Relaxed structures: amorphous SiO2/HfO2 with an oxide layer of 75% Zr and 25% Te

Each slab has the added oxide between SiO2 below and HfO2 above. Learned potentials melted, quenched and relaxed it. DFT then relaxed only its middle, for up to 12 steps.

A slab (Hf24O112Si24Te2Zr6), relaxed in r2SCAN:
168
Lattice="10.5 0 0 0 10.5 0 0 0 29" pbc="T T F"
O 9.89 1.242 5.02
O 2.17 0.05 5.061
O 4.675 0.869 5.086
O 7.197 1.579 5.263
O 4.207 8.718 5.422
O 5.341 3.475 5.541
Si 0.76 0.581 5.713
Si 3.661 10.243 5.691
Si 5.706 1.906 5.806
O 4.379 6.017 5.8
O 2.787 3.875 5.902
Si 8.631 1.666 6.013
Si 4.265 4.461 6.255
Si 4.683 7.5 6.413
O 0.191 9.733 6.42
O 1.183 1.843 6.638
O 8.65 3.185 6.602
O 0.354 4.46 6.571
O 6.298 7.531 6.674
Si 1.56 3.396 6.85
O 8.454 5.859 6.977
Si 9.352 4.511 7.206
O 8.646 0.603 7.256
O 3.704 10.429 7.316
O 5.608 1.663 7.423
Si 7.62 7.162 7.561
O 8.622 8.437 7.558
Si 9.533 9.768 7.562
O 3.813 7.754 7.769
O 4.452 4.374 7.879
Si 4.726 0.668 8.346
O 2.054 3.38 8.395
O 9.582 4.357 8.802
Si 3.234 4.326 8.971
O 7.087 6.85 9.047
O 2.619 5.793 9.111
O 10.044 10.063 9.094
Si 3.281 7.258 9.201
O 3.748 1.465 9.336
O 5.683 10.332 9.409
O 2.077 8.169 9.732
O 7.933 1.039 9.829
O 10.221 2.138 9.849
Si 9.52 0.734 10.088
O 4.604 7.236 10.124
Si 9.938 3.693 10.257
Si 6.114 6.731 10.339
O 3.791 3.817 10.388
Si 6.545 0.695 10.492
Si 4.079 2.272 10.698
O 5.725 2.039 10.911
O 6.162 5.255 10.919
O 0.787 3.947 11.205
O 8.732 4.197 11.189
Si 1.443 8.299 11.234
O 6.749 7.842 11.39
O 10.405 7.795 11.396
O 1.749 9.852 11.581
O 9.559 0.337 11.666
O 3.269 1.72 11.926
O 6.993 10.364 11.939
O 2.41 7.362 12.191
Hf 6.979 4.056 12.271
Si 6.189 8.902 12.509
O 4.687 9.455 12.542
Si 8.398 0.735 12.743
O 7.858 2.208 12.743
Zr 9.168 6.753 12.65
Si 1.005 4.233 12.798
Zr 3.019 0.02 12.922
O 2.53 4.795 13.086
O 10.474 5.422 13.151
O 7.592 5.595 13.39
O 5.432 3.489 13.475
O 4.633 6.55 13.671
O 0.834 3 13.893
Te 2.797 6.527 13.893
O 6.825 8.393 13.86
O 8.771 0.072 14.123
O 1.738 9.677 14.195
O 9.55 7.797 14.257
O 3.032 1.71 14.536
Zr 10.464 9.729 14.912
Si 1.584 2.197 15.132
Hf 4.468 3.306 15.103
Zr 6.129 6.931 15.145
O 3.411 4.985 15.723
O 0.539 1.105 15.758
Te 7.607 3.537 15.78
O 6.1 4.742 15.828
O 0.699 5.768 15.759
Hf 9.507 6.806 16.129
O 5.683 2.126 16.15
O 8.726 4.964 16.156
O 5.061 8.143 16.158
O 0.223 8.512 16.394
O 2.046 2.924 16.533
O 7.55 7.464 16.582
Zr 1.884 5.039 17.04
O 7.751 2.879 17.563
O 2.278 7.024 17.828
O 7.279 10.309 17.801
Hf 6.045 8.633 17.859
O 4.803 10.369 17.944
Zr 0.772 1.442 18.044
O 10.426 3.274 18.027
O 2.039 10.179 17.979
Hf 6.138 1.478 18.117
O 10.015 6.826 18.088
O 10.005 10.306 18.09
O 5.233 6.454 18.159
O 5.216 3.602 18.303
Hf 0.866 8.54 18.374
Si 5.817 5.071 18.767
O 2.57 4.833 19.066
O 7.394 5.12 19.126
O 2.373 1.754 19.316
Hf 8.97 3.253 19.382
Hf 3.477 6.866 19.444
O 7.53 8.336 19.365
Hf 3.456 10.271 19.422
Hf 8.58 10.25 19.456
O 7.573 1.576 19.626
Hf 3.622 3.244 19.631
Hf 8.758 6.728 19.593
O 4.803 8.521 19.73
O 4.845 1.507 19.933
O 10.107 1.549 19.941
O 2.308 8.507 19.879
O 10.027 8.515 20.017
O 9.835 4.999 20.082
O 4.867 5.109 20.127
O 3.639 3.277 21.649
O 8.89 3.27 21.645
O 8.884 6.78 21.646
O 8.88 10.281 21.644
O 3.632 6.786 21.653
O 3.63 10.284 21.65
O 0.917 3.278 21.837
O 6.167 3.279 21.837
O 0.91 6.78 21.845
O 6.159 6.781 21.847
O 0.908 10.281 21.844
O 6.158 10.28 21.846
Hf 5.046 1.531 22.133
Hf 10.296 1.53 22.13
Hf 5.05 5.028 22.134
Hf 10.301 5.026 22.128
Hf 5.043 8.532 22.138
Hf 10.295 8.531 22.13
Hf 2.383 3.278 23.232
Hf 7.634 3.275 23.229
Hf 2.381 6.78 23.235
Hf 7.634 6.778 23.231
Hf 2.379 10.281 23.234
Hf 7.631 10.279 23.23
O 3.674 1.531 23.607
O 8.924 1.525 23.603
O 3.678 5.029 23.603
O 8.929 5.025 23.597
O 3.673 8.536 23.61
O 8.925 8.53 23.601
O 1.232 1.534 23.659
O 6.484 1.532 23.658
O 1.237 5.028 23.658
O 6.49 5.026 23.658
O 1.232 8.531 23.658
O 6.485 8.53 23.661

A slab (Hf24O112Si24Te2Zr6), relaxed in r2SCAN:
168
Lattice="10.5 0 0 0 10.5 0 0 0 29" pbc="T T F"
O 2.688 8.373 5.012
O 8.114 7.74 5.109
O 5.634 8.903 5.052
O 8.917 5.226 5.344
O 0.233 7.231 5.334
O 9.83 2.774 5.557
O 2.514 5.866 5.682
Si 4.132 8.754 5.714
O 1.936 1.716 5.833
O 7.098 3.295 5.761
Si 9.237 6.753 5.772
Si 1.753 7.309 5.86
Si 7.04 8.724 5.856
O 4.581 2.198 6.022
O 4.945 4.82 6.003
Si 8.638 3.799 6.058
O 7.721 10.191 6.075
O 3.812 10.216 6.322
O 10.269 0.332 6.428
Si 0.407 1.832 6.384
Si 5.612 3.394 6.426
Si 3.354 1.25 6.534
Si 3.883 5.871 6.577
O 4.424 7.41 6.602
Si 8.854 0.055 7.188
O 9.16 6.843 7.395
O 6.888 8.104 7.378
O 1.863 7.658 7.479
O 8.757 3.938 7.685
O 0.353 2.418 7.922
O 8.46 1.379 8.038
O 5.71 3.415 8.03
O 3.043 1.366 8.102
O 3.432 5.638 8.132
Si 8.254 7.881 8.25
O 9.001 9.326 8.232
Si 9.342 2.672 8.516
Si 2.546 6.866 8.757
Si 5.68 3.367 9.627
O 1.33 6.167 9.637
Si 3.093 1.692 9.703
O 8.034 7.383 9.73
O 3.377 7.756 9.801
O 4.224 2.827 10.026
O 9.33 2.907 10.086
O 5.95 4.858 10.202
O 3.539 0.265 10.345
O 6.781 2.392 10.302
O 1.84 2.268 10.582
Si 8.188 2.376 11.105
Si 0.888 6.1 11.197
Si 8.42 7.312 11.291
Si 3.458 7.505 11.412
O 8.524 0.865 11.535
O 9.865 6.578 11.455
Si 5.878 5.564 11.652
O 4.462 6.307 11.763
O 0.994 4.598 11.858
O 7.169 6.501 11.919
Si 3.579 10.378 11.914
O 1.973 7.071 11.965
O 8.489 8.765 11.953
O 4.031 8.831 12.081
O 8.22 3.408 12.341
Te 2.238 3.248 12.384
O 2.046 10.41 12.475
O 4.579 0.842 12.696
Si 8.517 10.214 12.673
O 5.867 4.455 12.835
O 0.966 2.118 13.325
O 10.009 10.275 13.412
Si 7.245 3.94 13.527
Si 1.011 0.471 13.561
O 7.34 10.417 13.726
O 2.517 4.296 14.19
O 7.962 5.144 14.33
Zr 5.551 0.727 14.465
O 6.902 2.651 14.451
O 4.651 9.512 14.989
O 1.347 10.432 15.05
O 4.016 1.884 15.178
Te 1.605 6.146 15.168
O 3.405 6.607 15.325
O 9.187 7.794 15.589
Zr 10.201 9.543 15.847
O 9.428 0.88 15.918
Zr 3.401 3.472 15.992
Zr 7.981 6.284 15.979
O 6.346 7.416 16.138
Zr 8.025 2.219 16.175
Zr 4.506 8.099 16.204
O 6.487 0.933 16.414
O 1.514 4.71 16.448
O 1.285 7.774 16.358
O 5.005 4.354 16.537
O 7.819 4.231 16.825
O 10.39 9.688 17.916
O 2.685 2.678 17.994
O 4.996 9.28 17.958
O 8.023 2 18.183
Hf 6.194 4.524 18.174
O 10.383 6.076 18.177
O 7.691 6.345 18.155
O 5.11 6.359 18.206
O 0.111 2.652 18.255
O 7.618 9.519 18.315
O 2.346 9.638 18.267
O 5.506 2.601 18.435
O 2.421 6.192 18.372
Hf 6.396 0.749 18.48
Hf 1.137 4.445 18.549
Hf 1.137 7.816 18.468
Hf 1.16 0.899 18.564
Hf 6.402 7.882 18.703
Hf 3.903 2.647 19.725
Hf 9.026 6.068 19.73
Hf 3.724 9.556 19.749
Hf 9.079 2.633 19.765
Hf 3.803 6.168 19.804
Hf 9.017 9.632 19.763
O 4.862 0.72 19.855
O 4.897 4.46 19.885
O 10.144 7.922 19.867
O 10.214 0.801 19.954
O 7.669 4.318 19.984
O 10.195 4.386 20.039
O 2.372 0.967 20.157
O 2.402 4.288 20.175
O 2.365 7.904 20.214
O 4.947 7.931 20.155
O 7.624 0.8 20.258
O 7.67 7.818 20.278
O 3.533 2.612 21.873
O 8.784 2.604 21.875
O 3.539 6.104 21.873
O 8.788 6.107 21.872
O 3.538 9.602 21.875
O 8.787 9.604 21.874
O 1.008 2.605 22.07
O 6.258 2.605 22.069
O 1.014 6.107 22.064
O 6.263 6.106 22.072
O 1.011 9.606 22.07
O 6.261 9.604 22.066
Hf 2.124 0.856 22.359
Hf 7.375 0.856 22.359
Hf 2.127 4.356 22.357
Hf 7.375 4.356 22.358
Hf 2.13 7.856 22.358
Hf 7.38 7.855 22.36
Hf 4.787 2.606 23.456
Hf 10.038 2.604 23.459
Hf 4.792 6.105 23.458
Hf 10.045 6.105 23.454
Hf 4.795 9.603 23.457
Hf 10.042 9.603 23.458
O 3.498 0.861 23.828
O 8.747 0.856 23.831
O 3.495 4.358 23.833
O 8.748 4.358 23.829
O 3.503 7.854 23.833
O 8.754 7.857 23.832
O 0.688 0.854 23.886
O 5.938 0.854 23.882
O 0.689 4.356 23.88
O 5.937 4.354 23.883
O 0.695 7.854 23.881
O 5.944 7.857 23.884

A slab (Hf24O112Si24Te2Zr6), relaxed in r2SCAN:
168
Lattice="10.5 0 0 0 10.5 0 0 0 29" pbc="T T F"
O 8.064 9.692 5.006
O 6.904 7.275 5.248
O 8.141 2.042 5.448
O 1.685 6.778 5.517
O 9.667 7.594 5.522
O 1.143 9.414 5.511
O 4.306 6.373 5.644
Si 8.178 8.204 5.712
O 1.596 1.596 5.825
O 2.412 4.269 5.886
Si 8.206 0.493 6.001
Si 0.683 7.931 6.045
O 10.346 3.455 6.2
Si 2.838 5.842 6.171
Si 5.647 7.048 6.3
Si 0.858 0.258 6.393
O 9.749 0.4 6.515
Si 1.409 3.101 6.458
Si 8.802 3.103 6.524
O 8.108 4.556 6.699
O 5.395 8.51 7.029
O 6.993 0.261 7.096
O 7.948 8.412 7.332
O 6.148 6.028 7.448
O 0.767 7.976 7.676
O 2.857 6.079 7.765
Si 6.639 9.309 7.765
O 8.52 2.298 7.921
O 1.36 10.481 7.916
O 1.627 2.932 8.045
Si 7.375 5.182 8.017
Si 0.899 9.18 8.767
O 6.852 3.969 8.95
O 8.22 6.153 9.024
Si 7.623 2.588 9.251
Si 3.259 5.66 9.271
O 6.353 9.393 9.335
O 9.985 9.571 9.399
Si 2.026 3.027 9.605
O 3.239 4.088 9.565
O 6.539 1.457 9.662
O 4.751 6.1 9.673
O 1.998 8.925 9.937
O 2.241 6.417 10.295
Si 6.64 0.046 10.435
O 2.585 1.727 10.414
O 8.551 2.813 10.538
O 0.806 3.613 10.508
Si 8.131 6.556 10.601
Si 9.397 9.373 10.871
Si 2.543 7.836 11.013
O 9.056 7.813 11.002
O 8.146 10.376 10.999
Si 5.096 6.535 11.199
O 6.657 6.952 11.152
O 8.701 5.324 11.449
O 4.122 7.852 11.419
O 5.667 10.379 11.71
Si 8.454 3.776 11.839
Si 2.787 1.615 12.047
O 10.415 9.856 12.02
Si 0.743 3.733 12.144
O 4.775 5.426 12.321
O 1.761 8.064 12.439
O 2.457 0.086 12.487
O 4.21 2.204 12.54
O 7.066 3.641 12.599
O 1.257 5.167 12.622
O 9.756 3.377 12.711
O 1.663 2.549 12.764
Si 1.266 9.571 12.913
Si 6.055 10.287 13.284
Zr 5.261 3.67 13.429
O 7.443 9.332 13.451
O 6.884 1.163 13.791
Te 8.594 0.3 14.065
Zr 2.33 5.796 14.181
O 4.884 10.046 14.307
O 0.76 9.696 14.418
Te 7.528 6.51 14.593
O 3.84 4.684 14.666
O 6.38 5.073 15.04
O 9.052 5.652 15.201
O 2.549 7.454 15.222
O 5.269 2.675 15.298
O 1.199 4.779 15.483
O 2.63 1.404 15.658
O 8.582 10.213 15.805
Zr 4.426 0.869 15.856
O 7.187 7.586 16.059
O 0.08 1.441 16.335
O 9.945 8.004 16.406
Hf 0.244 9.96 16.369
Zr 1.403 2.891 16.506
Hf 4.968 4.448 16.492
Hf 10.39 5.94 16.737
Hf 3.142 7.898 17.062
O 3.305 3.585 17.185
O 4.555 9.391 17.236
O 4.5 6.314 17.268
O 1.828 9.52 17.549
O 10.331 3.998 17.578
O 1.578 6.541 17.696
Zr 8.3 8.274 17.684
O 4.743 1.361 17.782
O 5.717 3.695 18.199
O 9.297 6.508 18.317
O 9.839 9.879 18.333
O 1.662 2.442 18.588
O 6.845 6.865 18.571
O 7.154 9.985 18.584
Hf 3.67 2.608 18.937
Hf 5.146 10.123 19.052
O 3.291 7.771 19.174
O 8.494 1.877 19.342
Zr 4.956 6.519 19.327
Hf 10.264 3.121 19.368
Hf 1.514 10.065 19.541
O 3.278 0.519 19.618
Hf 6.95 3.13 19.699
O 3.432 5.09 19.668
Hf 1.833 6.367 19.698
O 8.61 4.345 19.79
Hf 8.679 10.333 19.907
Hf 8.095 6.302 19.976
O 8.557 8.314 20.005
O 0.224 1.041 20.215
O 5.709 1.518 20.165
O 0.595 4.816 20.216
O 0.885 8.284 20.221
O 5.477 8.411 20.218
O 6.155 5.027 20.309
O 1.887 3.087 21.844
O 1.892 6.583 21.844
O 7.143 6.577 21.849
O 1.887 10.081 21.844
O 7.143 3.084 21.853
O 7.137 10.087 21.851
O 4.613 3.083 22.038
O 9.864 3.087 22.049
O 4.615 6.583 22.046
O 9.864 6.587 22.041
O 4.611 10.086 22.046
O 9.857 10.084 22.036
Hf 0.473 1.333 22.324
Hf 5.728 1.335 22.335
Hf 0.478 4.838 22.33
Hf 5.73 4.832 22.332
Hf 0.477 8.337 22.326
Hf 5.726 8.335 22.332
Hf 3.14 3.083 23.428
Hf 8.391 3.084 23.439
Hf 3.14 6.582 23.432
Hf 8.393 6.584 23.434
Hf 3.137 10.083 23.431
Hf 8.391 10.083 23.433
O 1.841 1.333 23.797
O 7.094 1.338 23.812
O 1.842 4.839 23.807
O 7.094 4.833 23.81
O 1.844 8.335 23.801
O 7.096 8.333 23.803
O 4.282 1.338 23.857
O 9.536 1.329 23.852
O 4.284 4.829 23.851
O 9.538 4.839 23.857
O 4.285 8.333 23.857
O 9.539 8.336 23.854

A slab (Hf24O112Si24Te2Zr6), relaxed in r2SCAN:
168
Lattice="10.5 0 0 0 10.5 0 0 0 30" pbc="T T F"
O 3.106 8.949 5.481
O 0.48 10.253 5.51
O 5.95 8.423 5.633
O 4.925 0.256 5.962
O 8.492 9.428 6.069
O 8.967 1.576 6.211
Si 4.584 9.181 6.159
Si 1.683 9.349 6.204
O 7.892 6.78 6.307
Si 9.61 0.079 6.389
Si 7.364 8.308 6.477
O 0.907 7.991 6.598
O 6.48 2.259 6.725
O 8.209 4.13 6.901
O 10.202 5.732 7.02
Si 8.014 2.541 7.133
Si 5.309 1.259 7.166
Si 8.597 5.654 7.251
O 3.987 2.076 7.534
O 2.145 10.183 7.516
Si 0.682 6.831 7.676
O 4.511 8.769 7.753
O 10.131 0.107 7.946
O 2.105 6.207 8.048
O 7.072 8.589 8.06
O 5.833 0.377 8.429
Si 1.116 0.447 8.509
O 1.533 2.036 8.494
O 8.243 2.182 8.705
Si 3.064 2.583 8.733
Si 5.747 9.278 8.699
O 3.358 4.165 8.8
O 8.265 6.064 8.801
O 0.012 7.313 9.081
Si 2.675 5.5 9.367
Si 9.271 6.714 9.913
O 1.498 10.418 9.982
O 3.646 6.598 10.101
O 5.486 8.642 10.134
O 3.25 2.022 10.242
Si 7.757 2.178 10.312
O 1.687 4.896 10.475
O 6.101 6.044 10.558
O 7.504 3.748 10.681
O 6.324 1.443 10.808
Si 4.989 7.209 10.757
O 8.498 7.699 10.937
Si 2.361 0.854 11.012
O 9.926 5.711 11.009
O 9.034 1.569 11.123
O 3.702 0.043 11.507
Si 6.759 4.909 11.512
Si 5.142 0.84 11.821
Si 0.775 5.231 11.762
O 1.166 1.403 11.978
Si 10.055 1.102 12.334
O 4.893 7.651 12.325
O 5.586 4.33 12.421
O 7.766 5.651 12.543
Si 8.401 7.155 12.492
O 9.95 10.024 12.642
O 1.724 6.187 12.726
O 5.922 10.212 12.671
O 4.509 2.015 12.75
O 0.356 4.063 12.759
O 7.354 8.128 13.229
Si 5.86 8.681 13.184
Si 4.705 3.46 13.422
O 9.722 7.23 13.399
O 9.583 1.862 13.712
O 3.387 4.352 13.708
Si 2.398 5.572 14.07
Zr 10.295 8.944 14.255
O 1.772 9.299 14.3
Zr 10.471 3.418 14.601
O 5.277 8.68 14.679
O 1.607 2.268 14.817
O 5.503 3.146 14.788
O 3.057 6.746 15.001
O 1.315 5.088 15.24
Zr 3.417 8.971 15.237
O 8.853 4.595 15.361
O 8.928 9.703 15.421
Te 7.115 5.044 15.754
O 3.752 0.391 16.008
Zr 5.33 1.803 16.304
O 7.011 0.846 16.419
Zr 1.945 1.451 16.478
O 0.352 7.666 16.586
Hf 8.987 0.697 16.666
O 10.321 2.544 16.709
Zr 1.865 6.477 16.797
O 0.515 10.471 16.8
O 3.544 2.846 16.879
O 6.845 3.568 16.909
O 3.089 8.183 17.026
O 7.4 6.386 17.13
Te 6.721 8.013 18.122
O 2.022 4.876 18.337
Hf 0.235 8.889 18.261
O 5.047 7.116 18.35
O 8.956 9.969 18.357
O 5.392 1.952 18.471
O 8.653 1.971 18.529
O 1.724 2.2 18.579
Hf 10.339 3.157 18.689
O 8.792 4.515 18.734
O 5.298 9.61 18.695
O 2 9.967 18.74
Hf 3.602 3.246 18.822
O 5.265 4.484 18.804
O 1.683 7.397 18.88
Hf 7.031 3.323 18.991
Hf 3.525 8.583 19.044
O 9.657 7.411 19.27
O 7.031 7.127 19.827
Hf 5.399 0.604 20.14
Hf 8.759 0.566 20.148
Hf 8.827 5.944 20.137
Hf 1.758 0.805 20.205
Hf 1.924 5.868 20.162
Hf 5.276 5.918 20.157
O 3.601 1.832 20.273
O 10.45 1.941 20.302
O 7.03 1.905 20.432
O 0.146 4.836 20.53
O 3.623 7.106 20.456
O 3.479 4.583 20.594
O 7.038 4.705 20.634
O 0.067 9.899 20.561
O 3.61 9.865 20.678
O 7.11 9.903 20.651
O 1.822 0.552 22.277
O 5.323 0.552 22.281
O 8.823 0.553 22.281
O 1.824 5.804 22.287
O 5.323 5.8 22.284
O 8.826 5.804 22.284
O 1.826 3.277 22.476
O 5.325 3.273 22.478
O 8.826 3.277 22.481
O 1.826 8.525 22.479
O 5.326 8.524 22.475
O 8.825 8.525 22.477
Hf 0.076 4.392 22.768
Hf 3.576 4.391 22.766
Hf 7.076 4.389 22.766
Hf 0.074 9.64 22.762
Hf 3.577 9.638 22.761
Hf 7.077 9.64 22.764
Hf 1.825 1.802 23.863
Hf 5.325 1.801 23.867
Hf 8.825 1.802 23.867
Hf 1.824 7.054 23.871
Hf 5.325 7.053 23.868
Hf 8.825 7.053 23.868
O 0.075 0.507 24.234
O 3.575 0.506 24.232
O 7.076 0.506 24.238
O 0.074 5.758 24.242
O 3.577 5.757 24.24
O 7.076 5.757 24.237
O 0.078 2.947 24.291
O 3.575 2.948 24.291
O 7.074 2.947 24.293
O 0.074 8.201 24.291
O 3.576 8.199 24.292
O 7.073 8.198 24.292

A slab (Hf24O112Si24Te2Zr6), relaxed in r2SCAN:
168
Lattice="10.5 0 0 0 10.5 0 0 0 30" pbc="T T F"
O 5.563 3.87 5.494
O 8.309 4.967 5.508
O 2.836 3.386 5.729
O 0.028 6.51 5.768
O 0.514 9.245 5.884
O 0.252 3.848 5.992
O 1.137 1.319 6.186
Si 7.028 4.199 6.196
Si 9.777 5.136 6.23
O 6.629 0.207 6.389
O 9.182 0.542 6.407
O 7.637 2.713 6.404
Si 4.324 3.213 6.37
O 4.456 1.588 6.499
Si 1.472 2.885 6.465
O 4.326 9.26 6.548
Si 0.607 7.782 6.598
Si 0.201 0.11 6.719
Si 5.103 0.162 6.941
Si 7.81 1.194 6.904
O 2.194 7.564 6.916
O 6.644 5.121 7.491
Si 3.623 8.075 7.487
O 4.559 6.758 7.7
O 4.365 4.037 7.793
O 9.522 5.233 7.817
O 10.154 7.907 7.921
O 1.792 2.909 8.056
Si 5.218 5.362 8.259
O 0.399 10.289 8.34
O 5.194 0.178 8.548
O 7.838 1.337 8.506
O 3.38 8.829 8.912
Si 10.381 8.952 9.153
Si 9.734 4.94 9.386
Si 1.744 3.41 9.573
O 0.817 4.726 9.6
O 8.894 3.585 9.697
Si 4.476 9.751 9.72
Si 7.95 2.273 9.8
O 8.904 9.306 9.767
O 5.145 5.494 9.873
O 3.179 3.848 10.159
O 0.755 8.137 10.228
O 6.475 2.752 10.262
O 9.439 6.161 10.454
O 1.135 2.285 10.577
O 5.497 8.861 10.683
O 3.678 0.193 10.753
O 8.38 1.251 10.963
Si 4.167 4.804 10.98
Si 8.83 10.214 11.119
Si 10.465 7.155 11.265
O 10.36 10.34 11.58
Si 6.171 2.74 11.862
O 5.107 3.988 12.018
Si 6.351 8.451 12.023
O 3.422 5.742 12.064
O 7.655 9.519 12.075
Si 3.943 0.823 12.226
Si 1.483 2.498 12.156
O 1.085 6.51 12.166
O 6.675 6.888 12.232
O 5.494 1.338 12.313
O 3.027 2.121 12.383
O 9.753 8.088 12.412
O 1.348 4.058 12.452
O 7.308 3.341 12.796
Si 2.028 5.446 12.9
O 0.578 1.693 13.206
Te 0.498 9.515 13.28
O 3.569 10.318 13.411
Zr 6.639 5.161 13.453
O 5.846 8.928 13.527
O 9.491 10.274 14.055
O 1.955 5.605 14.477
Zr 7.656 9.705 14.473
O 8.185 5.192 14.645
Te 9.844 6.782 14.699
Si 0.396 2.075 14.806
O 0.565 8.238 14.848
O 5.349 5.086 14.885
O 9.497 2.812 14.998
Hf 4.548 9.695 15.033
O 7.09 0.859 15.204
O 1.729 2.966 15.195
O 8.438 7.93 15.487
O 0.865 0.736 15.646
O 4.39 0.866 16.136
O 3.31 8.751 16.11
O 6.305 9.264 16.146
O 10.266 5.817 16.288
Hf 8.741 4.118 16.351
Zr 1.696 4.694 16.389
Zr 2.487 1.32 16.695
Zr 5.114 5.388 16.873
O 3.218 5.827 16.885
O 7.187 5.79 16.958
O 7.35 2.845 17.11
Hf 6.556 0.758 17.207
O 0.037 3.442 17.184
O 3.017 3.139 17.295
Zr 7.228 7.734 17.42
O 5.253 7.308 17.669
Hf 3.675 8.634 18.073
O 8.086 10.307 18.071
O 2.399 10.431 18.239
O 5.196 9.959 18.462
O 5.189 4.163 18.561
O 8.78 4.72 18.635
O 1.578 4.841 18.735
Hf 7.09 3.534 19.128
O 6.322 1.667 19.171
Hf 10.428 3.502 19.165
O 7.853 7.509 19.233
Hf 3.314 3.548 19.299
O 2.698 7.548 19.321
O 1.447 2.246 19.428
O 8.867 2.236 19.663
Hf 8.674 0.289 19.981
Hf 1.925 0.477 20.199
O 3.757 1.825 20.186
O 10.449 7.186 20.243
Hf 5.209 0.386 20.288
Hf 8.797 6.126 20.299
Hf 1.661 6.214 20.288
O 0.034 10.249 20.517
O 7.218 4.67 20.731
O 3.511 9.813 20.721
O 10.445 4.69 20.782
O 3.257 4.815 20.76
O 7.017 10.029 20.77
O 1.746 0.702 22.388
O 5.251 0.699 22.387
O 8.749 0.703 22.389
O 1.755 5.952 22.401
O 5.254 5.951 22.401
O 8.757 5.956 22.408
O 1.75 3.425 22.593
O 5.253 3.424 22.59
O 8.753 3.428 22.596
O 1.755 8.672 22.585
O 5.253 8.67 22.586
O 8.754 8.675 22.594
Hf 0.003 4.543 22.889
Hf 3.503 4.54 22.882
Hf 7.002 4.543 22.887
Hf 0.005 9.79 22.87
Hf 3.504 9.789 22.868
Hf 7.002 9.788 22.872
Hf 1.749 1.95 23.976
Hf 5.251 1.95 23.975
Hf 8.75 1.95 23.977
Hf 1.756 7.206 23.983
Hf 5.254 7.204 23.984
Hf 8.756 7.207 23.99
O 3.501 0.657 24.34
O 6.999 0.656 24.344
O 10.498 0.655 24.345
O 0.001 3.097 24.411
O 3.501 3.098 24.405
O 6.999 3.097 24.409
O 0.011 5.91 24.365
O 3.506 5.909 24.356
O 7.004 5.909 24.362
O 0.008 8.353 24.404
O 3.504 8.354 24.404
O 7.002 8.352 24.405
